Relaxed surfaces of CuTi2S4 (Fd-3m)

Miller indices refer to the conventional cell with roughly a = 10.0 Å. A slab's termination, or an adsorbate's site, needn't be the most stable one. Unless it was free, the lattice is the bulk crystal's, which may come from another functional.

A (100) slab (8 Cu, 32 S and 16 Ti atoms, net moment 2.4 μB), relaxed in r2SCAN with the first 26 atoms held:
56
Lattice="7.0586 0 0 0 14.1172 0 0 0 24.6824" pbc="T T F"
S 3.529 0.066 11.046
S 3.529 3.463 11.046
S 3.529 7.125 11.046
S 3.529 10.521 11.046
S 0 0.066 11.14
Ti 1.765 1.765 11.093
Ti 5.294 1.765 11.093
S 0 3.463 11.14
S 0 7.125 11.14
Ti 1.765 8.823 11.093
Ti 5.294 8.823 11.093
S 0 10.521 11.14
Cu 3.529 5.294 12.341
Cu 3.529 12.353 12.341
S 1.698 1.765 13.542
S 5.36 1.765 13.542
S 1.698 8.823 13.542
S 5.36 8.823 13.542
Ti 0 0 13.589
Ti 0 3.529 13.589
S 1.698 5.294 13.636
S 5.36 5.294 13.636
Ti 0 7.059 13.589
Ti 0 10.588 13.589
S 1.698 12.353 13.636
S 5.36 12.353 13.636
S 1.888 5.34 8.398
S 5.171 5.34 8.398
S 1.888 12.306 8.398
S 5.171 12.306 8.398
S 2.033 1.765 8.46
S 5.026 1.765 8.46
S 1.864 8.823 8.591
S 5.195 8.823 8.591
Ti 3.529 3.745 8.775
Ti 3.529 7.092 8.781
Ti 3.529 10.554 8.781
Ti 3.529 13.902 8.775
Cu 0 1.765 9.113
Cu 0 5.315 9.691
Cu 0 12.332 9.691
Cu 3.529 1.765 15.018
Cu 3.529 8.823 14.976
Cu 0 1.765 15.577
Ti 1.854 5.37 15.903
Ti 5.205 5.37 15.903
Ti 1.854 12.276 15.903
Ti 5.205 12.276 15.903
S 0 6.961 16.065
S 0 10.686 16.065
S 3.529 3.706 16.243
S 0 3.796 16.246
S 0 13.851 16.246
S 3.529 13.941 16.243
S 3.529 6.978 16.328
S 3.529 10.668 16.328

A (100) slab (8 Cu, 32 S and 16 Ti atoms, net moment 2.1 μB), relaxed in r2SCAN with the first 29 atoms held:
56
Lattice="7.0586 0 0 0 14.1172 0 0 0 24.6824" pbc="T T F"
S 1.888 5.34 7.148
S 5.171 5.34 7.148
S 1.888 12.306 7.148
S 5.171 12.306 7.148
S 2.033 1.765 7.21
S 5.026 1.765 7.21
S 1.864 8.823 7.341
S 5.195 8.823 7.341
Ti 3.529 3.745 7.525
Ti 3.529 7.092 7.531
Ti 3.529 10.554 7.531
Ti 3.529 13.902 7.525
Cu 0 1.765 7.863
Cu 0 5.315 8.441
Cu 0 12.332 8.441
S 3.529 0.066 9.796
Ti 1.765 1.765 9.843
Ti 5.294 1.765 9.843
S 3.529 3.463 9.796
S 3.529 7.125 9.796
Ti 1.765 8.823 9.843
Ti 5.294 8.823 9.843
S 3.529 10.521 9.796
S 0 0.066 9.89
S 0 3.463 9.89
S 0 7.125 9.89
S 0 10.521 9.89
Cu 3.529 5.294 11.091
Cu 3.529 12.353 11.091
S 1.644 5.299 12.24
S 5.415 5.299 12.24
S 1.644 12.348 12.24
S 5.415 12.348 12.24
Ti 0 0.119 12.284
S 1.777 1.765 12.315
S 5.282 1.765 12.315
Ti 0 3.41 12.284
Ti 0 7.227 12.309
S 1.783 8.823 12.296
S 5.275 8.823 12.296
Ti 0 10.419 12.309
Cu 3.529 1.765 13.826
Cu 3.529 8.823 13.784
Cu 0 1.765 14.394
Ti 1.848 5.373 14.504
Ti 5.211 5.373 14.504
Ti 1.848 12.273 14.504
Ti 5.211 12.273 14.504
S 0 6.958 14.76
S 0 10.689 14.76
S 0 3.821 14.93
S 0 13.825 14.93
S 3.529 3.735 14.951
S 3.529 6.949 15.043
S 3.529 10.698 15.043
S 3.529 13.912 14.951

A (100) slab (8 Cu, 32 S and 16 Ti atoms, net moment 2.3 μB), relaxed in r2SCAN with the first 29 atoms held:
56
Lattice="7.0586 0 0 0 14.1172 0 0 0 24.6824" pbc="T T F"
S 3.529 6.978 7.105
S 3.529 10.668 7.105
S 3.529 3.706 7.19
S 0 3.796 7.186
S 0 13.851 7.186
S 3.529 13.941 7.19
S 0 6.961 7.368
S 0 10.686 7.368
Ti 1.854 5.37 7.529
Ti 5.205 5.37 7.529
Ti 1.854 12.276 7.529
Ti 5.205 12.276 7.529
Cu 0 1.765 7.856
Cu 3.529 1.765 8.414
Cu 3.529 8.823 8.457
Ti 0 0 9.843
Ti 0 3.529 9.843
S 1.698 5.294 9.796
S 5.36 5.294 9.796
Ti 0 7.059 9.843
Ti 0 10.588 9.843
S 1.698 12.353 9.796
S 5.36 12.353 9.796
S 1.698 1.765 9.89
S 5.36 1.765 9.89
S 1.698 8.823 9.89
S 5.36 8.823 9.89
Cu 3.529 5.294 11.091
Cu 3.529 12.353 11.091
S 3.529 0.107 12.25
S 3.529 3.422 12.25
S 3.529 7.19 12.236
S 3.529 10.457 12.236
Ti 1.652 1.765 12.279
Ti 5.407 1.765 12.279
S 0 3.536 12.309
S 0 7.041 12.307
Ti 1.597 8.823 12.305
Ti 5.462 8.823 12.305
S 0 10.605 12.307
S 0 14.111 12.309
Cu 0 5.299 13.802
Cu 0 12.348 13.802
Cu 0 1.765 14.369
Ti 3.529 3.722 14.519
Ti 3.529 7.081 14.496
Ti 3.529 10.566 14.496
Ti 3.529 13.924 14.519
S 1.882 8.823 14.779
S 5.176 8.823 14.779
S 2.048 1.765 14.914
S 5.01 1.765 14.914
S 1.918 5.338 14.998
S 5.141 5.338 14.998
S 1.918 12.308 14.998
S 5.141 12.308 14.998

A (100) slab with H added as an adsorbate (8 Cu, 1 H, 32 S and 16 Ti atoms, net moment 2.5 μB), relaxed in r2SCAN with the first 29 atoms held:
57
Lattice="7.0586 0 0 0 14.1172 0 0 0 24.6824" pbc="T T F"
S 3.529 6.978 7.105
S 3.529 10.668 7.105
S 3.529 3.706 7.19
S 0 3.796 7.186
S 0 13.851 7.186
S 3.529 13.941 7.19
S 0 6.961 7.368
S 0 10.686 7.368
Ti 1.854 5.37 7.529
Ti 5.205 5.37 7.529
Ti 1.854 12.276 7.529
Ti 5.205 12.276 7.529
Cu 0 1.765 7.856
Cu 3.529 1.765 8.414
Cu 3.529 8.823 8.457
Ti 0 0 9.843
Ti 0 3.529 9.843
S 1.698 5.294 9.796
S 5.36 5.294 9.796
Ti 0 7.059 9.843
Ti 0 10.588 9.843
S 1.698 12.353 9.796
S 5.36 12.353 9.796
S 1.698 1.765 9.89
S 5.36 1.765 9.89
S 1.698 8.823 9.89
S 5.36 8.823 9.89
Cu 3.529 5.294 11.091
Cu 3.529 12.353 11.091
S 3.544 3.396 12.243
S 3.524 10.466 12.24
S 3.522 0.122 12.262
Ti 1.585 1.746 12.256
Ti 5.48 1.732 12.26
S 7.053 3.583 12.327
S 7.047 7.04 12.324
S 3.537 7.192 12.252
Ti 1.588 8.832 12.302
Ti 5.473 8.849 12.292
S 0.009 10.621 12.309
S 0.009 14.069 12.295
Cu 7.051 12.348 13.806
Cu 6.836 5.302 13.851
Cu 0.027 2.419 14.364
Ti 3.657 3.534 14.485
Ti 3.618 7.242 14.496
Ti 3.526 10.635 14.499
Ti 3.507 13.953 14.525
S 1.903 8.842 14.816
S 5.228 8.899 14.79
S 5.117 1.725 14.916
S 1.835 5.33 14.904
S 2.02 1.807 14.951
S 1.903 12.329 15.008
S 5.134 12.34 15.004
S 5.02 5.355 15.182
H 1.662 5.302 16.238

A (100) slab with H added as an adsorbate (8 Cu, 1 H, 32 S and 16 Ti atoms, net moment 2.8 μB), relaxed in r2SCAN with the first 29 atoms held:
57
Lattice="7.0586 0 0 0 14.1172 0 0 0 24.6824" pbc="T T F"
S 1.888 5.34 7.148
S 5.171 5.34 7.148
S 1.888 12.306 7.148
S 5.171 12.306 7.148
S 2.033 1.765 7.21
S 5.026 1.765 7.21
S 1.864 8.823 7.341
S 5.195 8.823 7.341
Ti 3.529 3.745 7.525
Ti 3.529 7.092 7.531
Ti 3.529 10.554 7.531
Ti 3.529 13.902 7.525
Cu 0 1.765 7.863
Cu 0 5.315 8.441
Cu 0 12.332 8.441
S 3.529 0.066 9.796
Ti 1.765 1.765 9.843
Ti 5.294 1.765 9.843
S 3.529 3.463 9.796
S 3.529 7.125 9.796
Ti 1.765 8.823 9.843
Ti 5.294 8.823 9.843
S 3.529 10.521 9.796
S 0 0.066 9.89
S 0 3.463 9.89
S 0 7.125 9.89
S 0 10.521 9.89
Cu 3.529 5.294 11.091
Cu 3.529 12.353 11.091
Ti 0 7.236 12.238
S 1.644 12.356 12.248
S 5.415 12.356 12.248
Ti -0.001 0.151 12.288
S 1.781 1.782 12.311
S 5.277 1.781 12.311
Ti -0.001 3.426 12.292
S 1.651 5.313 12.261
S 5.408 5.313 12.261
S 1.781 8.823 12.312
S 5.278 8.823 12.312
Ti 0 10.424 12.303
Cu 3.53 1.716 13.797
Cu 3.53 8.85 13.782
Cu 0.015 1.818 14.431
Ti 2.006 5.327 14.54
Ti 5.056 5.327 14.54
Ti 1.851 12.294 14.508
Ti 5.209 12.295 14.509
S 0.001 10.697 14.781
S 0.002 3.9 14.921
S 0.001 6.887 14.86
S 0.002 13.859 14.924
S 3.53 3.631 15.02
S 3.53 13.915 14.987
S 3.531 7.007 15.101
S 3.531 10.716 15.051
H 0 8.214 15.158

A (100) slab with H added as an adsorbate (8 Cu, 1 H, 32 S and 16 Ti atoms, net moment 2.7 μB), relaxed in r2SCAN with the first 29 atoms held:
57
Lattice="7.0586 0 0 0 14.1172 0 0 0 24.6824" pbc="T T F"
S 1.888 5.34 7.148
S 5.171 5.34 7.148
S 1.888 12.306 7.148
S 5.171 12.306 7.148
S 2.033 1.765 7.21
S 5.026 1.765 7.21
S 1.864 8.823 7.341
S 5.195 8.823 7.341
Ti 3.529 3.745 7.525
Ti 3.529 7.092 7.531
Ti 3.529 10.554 7.531
Ti 3.529 13.902 7.525
Cu 0 1.765 7.863
Cu 0 5.315 8.441
Cu 0 12.332 8.441
S 3.529 0.066 9.796
Ti 1.765 1.765 9.843
Ti 5.294 1.765 9.843
S 3.529 3.463 9.796
S 3.529 7.125 9.796
Ti 1.765 8.823 9.843
Ti 5.294 8.823 9.843
S 3.529 10.521 9.796
S 0 0.066 9.89
S 0 3.463 9.89
S 0 7.125 9.89
S 0 10.521 9.89
Cu 3.529 5.294 11.091
Cu 3.529 12.353 11.091
S 1.653 12.328 12.247
S 5.406 12.328 12.247
Ti 0 0.077 12.293
S 1.769 1.76 12.321
S 5.289 1.76 12.321
Ti 0 3.425 12.285
S 1.651 5.3 12.252
S 5.407 5.3 12.252
Ti 0 7.222 12.31
S 1.792 8.81 12.296
S 5.267 8.81 12.296
Ti 0 10.404 12.275
Cu 3.529 1.896 13.782
Cu 3.529 8.862 13.812
Cu 0 1.739 14.384
Ti 1.839 5.382 14.517
Ti 5.22 5.382 14.517
Ti 1.715 12.162 14.497
Ti 5.343 12.162 14.497
S 0 6.959 14.776
S 0 10.559 14.771
S 0 3.807 14.936
S 3.529 13.981 14.871
S 3.529 3.758 15.031
S 3.529 6.961 15.041
S 0 13.799 14.993
S 3.529 10.745 15.099
H 3.529 0.082 16.199

A (100) slab (8 Cu, 32 S and 16 Ti atoms, net moment 2.1 μB), relaxed in r2SCAN with the first 29 atoms held:
56
Lattice="7.0586 0 0 0 14.1172 0 0 0 24.6824" pbc="T T F"
S 3.529 6.978 7.105
S 3.529 10.668 7.105
S 3.529 3.706 7.19
S 0 3.796 7.186
S 0 13.851 7.186
S 3.529 13.941 7.19
S 0 6.961 7.368
S 0 10.686 7.368
Ti 1.854 5.37 7.529
Ti 5.205 5.37 7.529
Ti 1.854 12.276 7.529
Ti 5.205 12.276 7.529
Cu 0 1.765 7.856
Cu 3.529 1.765 8.414
Cu 3.529 8.823 8.457
Ti 0 0 9.843
Ti 0 3.529 9.843
S 1.698 5.294 9.796
S 5.36 5.294 9.796
Ti 0 7.059 9.843
Ti 0 10.588 9.843
S 1.698 12.353 9.796
S 5.36 12.353 9.796
S 1.698 1.765 9.89
S 5.36 1.765 9.89
S 1.698 8.823 9.89
S 5.36 8.823 9.89
Cu 3.529 5.294 11.091
Cu 3.529 12.353 11.091
S 3.53 7.192 12.237
S 3.529 10.46 12.238
S 3.53 0.104 12.26
Ti 1.644 1.752 12.274
Ti 5.415 1.753 12.272
S 3.53 3.419 12.251
S 0.001 3.537 12.332
S 0 7.048 12.31
Ti 1.598 8.83 12.308
Ti 5.46 8.829 12.308
S 0 10.609 12.307
S 0 14.108 12.31
Cu 7.055 5.309 13.818
Cu 0 12.355 13.799
Cu -0.001 2.112 14.367
Ti 3.53 3.717 14.515
Ti 3.529 7.086 14.498
Ti 3.529 10.578 14.498
Ti 3.531 13.94 14.531
S 1.883 8.833 14.779
S 5.176 8.834 14.778
S 2.035 1.785 14.914
S 5.023 1.788 14.917
S 1.921 5.346 15.007
S 5.137 5.348 15.012
S 1.919 12.321 14.997
S 5.14 12.32 14.998

A (100) slab (8 Cu, 32 S and 16 Ti atoms, net moment 1.9 μB), relaxed in r2SCAN with the first 29 atoms held:
56
Lattice="7.0586 0 0 0 14.1172 0 0 0 24.6824" pbc="T T F"
S 1.888 5.34 7.148
S 5.171 5.34 7.148
S 1.888 12.306 7.148
S 5.171 12.306 7.148
S 2.033 1.765 7.21
S 5.026 1.765 7.21
S 1.864 8.823 7.341
S 5.195 8.823 7.341
Ti 3.529 3.745 7.525
Ti 3.529 7.092 7.531
Ti 3.529 10.554 7.531
Ti 3.529 13.902 7.525
Cu 0 1.765 7.863
Cu 0 5.315 8.441
Cu 0 12.332 8.441
S 3.529 0.066 9.796
Ti 1.765 1.765 9.843
Ti 5.294 1.765 9.843
S 3.529 3.463 9.796
S 3.529 7.125 9.796
Ti 1.765 8.823 9.843
Ti 5.294 8.823 9.843
S 3.529 10.521 9.796
S 0 0.066 9.89
S 0 3.463 9.89
S 0 7.125 9.89
S 0 10.521 9.89
Cu 3.529 5.294 11.091
Cu 3.529 12.353 11.091
S 1.644 5.297 12.245
S 5.414 5.297 12.241
S 1.644 12.35 12.245
S 5.414 12.349 12.241
Ti 0.012 0.13 12.278
S 1.781 1.765 12.314
S 5.273 1.764 12.326
Ti 0.012 3.399 12.279
Ti 7.056 7.224 12.31
S 1.778 8.823 12.296
S 5.273 8.823 12.298
Ti 7.055 10.422 12.311
Cu 3.522 1.764 13.842
Cu 3.523 8.824 13.786
Cu 6.667 1.764 14.372
Ti 1.833 5.35 14.511
Ti 5.206 5.382 14.502
Ti 1.832 12.296 14.511
Ti 5.206 12.265 14.502
S 7.052 6.953 14.763
S 7.052 10.693 14.763
S 7.03 3.801 14.922
S 7.03 13.845 14.924
S 3.525 3.733 14.966
S 3.507 6.942 15.036
S 3.507 10.704 15.037
S 3.525 13.913 14.967

A (100) slab with OH added as an adsorbate (8 Cu, 1 H, 1 O, 32 S and 16 Ti atoms, net moment 1.3 μB), relaxed in r2SCAN with the first 29 atoms held:
58
Lattice="7.0586 0 0 0 14.1172 0 0 0 24.6824" pbc="T T F"
S 3.529 6.978 7.105
S 3.529 10.668 7.105
S 3.529 3.706 7.19
S 0 3.796 7.186
S 0 13.851 7.186
S 3.529 13.941 7.19
S 0 6.961 7.368
S 0 10.686 7.368
Ti 1.854 5.37 7.529
Ti 5.205 5.37 7.529
Ti 1.854 12.276 7.529
Ti 5.205 12.276 7.529
Cu 0 1.765 7.856
Cu 3.529 1.765 8.414
Cu 3.529 8.823 8.457
Ti 0 0 9.843
Ti 0 3.529 9.843
S 1.698 5.294 9.796
S 5.36 5.294 9.796
Ti 0 7.059 9.843
Ti 0 10.588 9.843
S 1.698 12.353 9.796
S 5.36 12.353 9.796
S 1.698 1.765 9.89
S 5.36 1.765 9.89
S 1.698 8.823 9.89
S 5.36 8.823 9.89
Cu 3.529 5.294 11.091
Cu 3.529 12.353 11.091
S 3.529 0.129 12.201
S 3.533 7.202 12.23
S 3.53 10.465 12.218
S 0 0.034 12.29
Ti 1.73 1.854 12.304
Ti 5.33 1.853 12.305
S 7.057 3.554 12.315
S 7.058 7.072 12.292
Ti 1.608 8.84 12.302
Ti 5.451 8.84 12.306
S 0.001 10.616 12.303
S 3.527 3.502 12.472
Cu 7.05 5.318 13.759
Cu 0.002 12.386 13.796
Cu 0.003 1.259 14.303
Ti 3.526 7.124 14.496
Ti 3.533 10.6 14.482
Ti 3.532 13.955 14.469
S 5.043 1.701 14.847
S 1.878 8.867 14.765
S 5.186 8.869 14.763
S 2.021 1.699 14.855
S 1.888 5.47 14.962
S 5.187 5.469 15.018
S 1.922 12.313 14.99
S 5.141 12.314 14.992
Ti 3.548 3.836 15.119
O 3.478 3.522 16.877
H 3.004 2.901 17.435

A (100) slab with OH added as an adsorbate (8 Cu, 1 H, 1 O, 32 S and 16 Ti atoms, net moment 1.3 μB), relaxed in r2SCAN with the first 29 atoms held:
58
Lattice="7.0586 0 0 0 14.1172 0 0 0 24.6824" pbc="T T F"
S 1.888 5.34 7.148
S 5.171 5.34 7.148
S 1.888 12.306 7.148
S 5.171 12.306 7.148
S 2.033 1.765 7.21
S 5.026 1.765 7.21
S 1.864 8.823 7.341
S 5.195 8.823 7.341
Ti 3.529 3.745 7.525
Ti 3.529 7.092 7.531
Ti 3.529 10.554 7.531
Ti 3.529 13.902 7.525
Cu 0 1.765 7.863
Cu 0 5.315 8.441
Cu 0 12.332 8.441
S 3.529 0.066 9.796
Ti 1.765 1.765 9.843
Ti 5.294 1.765 9.843
S 3.529 3.463 9.796
S 3.529 7.125 9.796
Ti 1.765 8.823 9.843
Ti 5.294 8.823 9.843
S 3.529 10.521 9.796
S 0 0.066 9.89
S 0 3.463 9.89
S 0 7.125 9.89
S 0 10.521 9.89
Cu 3.529 5.294 11.091
Cu 3.529 12.353 11.091
S 1.638 5.305 12.218
S 1.635 12.341 12.23
S 5.412 12.348 12.236
Ti 7.042 0.126 12.257
S 1.747 1.799 12.314
S 5.28 1.774 12.312
Ti 6.979 3.538 12.33
S 1.726 8.785 12.281
S 5.273 8.81 12.3
Ti 7.052 10.409 12.287
S 5.323 5.295 12.443
Ti 6.967 7.084 12.363
Cu 3.494 8.87 13.731
Cu 3.518 1.773 13.812
Cu 0.422 1.749 14.328
Ti 1.846 5.381 14.495
Ti 1.832 12.262 14.492
Ti 5.221 12.303 14.502
S 0.038 6.981 14.752
S 7.052 10.69 14.753
S 0.066 3.789 14.859
S 0.017 13.848 14.921
S 3.52 13.918 14.937
S 3.47 3.714 14.977
S 3.443 7.012 14.992
S 3.54 10.714 15.03
Ti 5.144 5.385 15.115
O 5.429 5.462 16.876
H 6.005 5.956 17.463
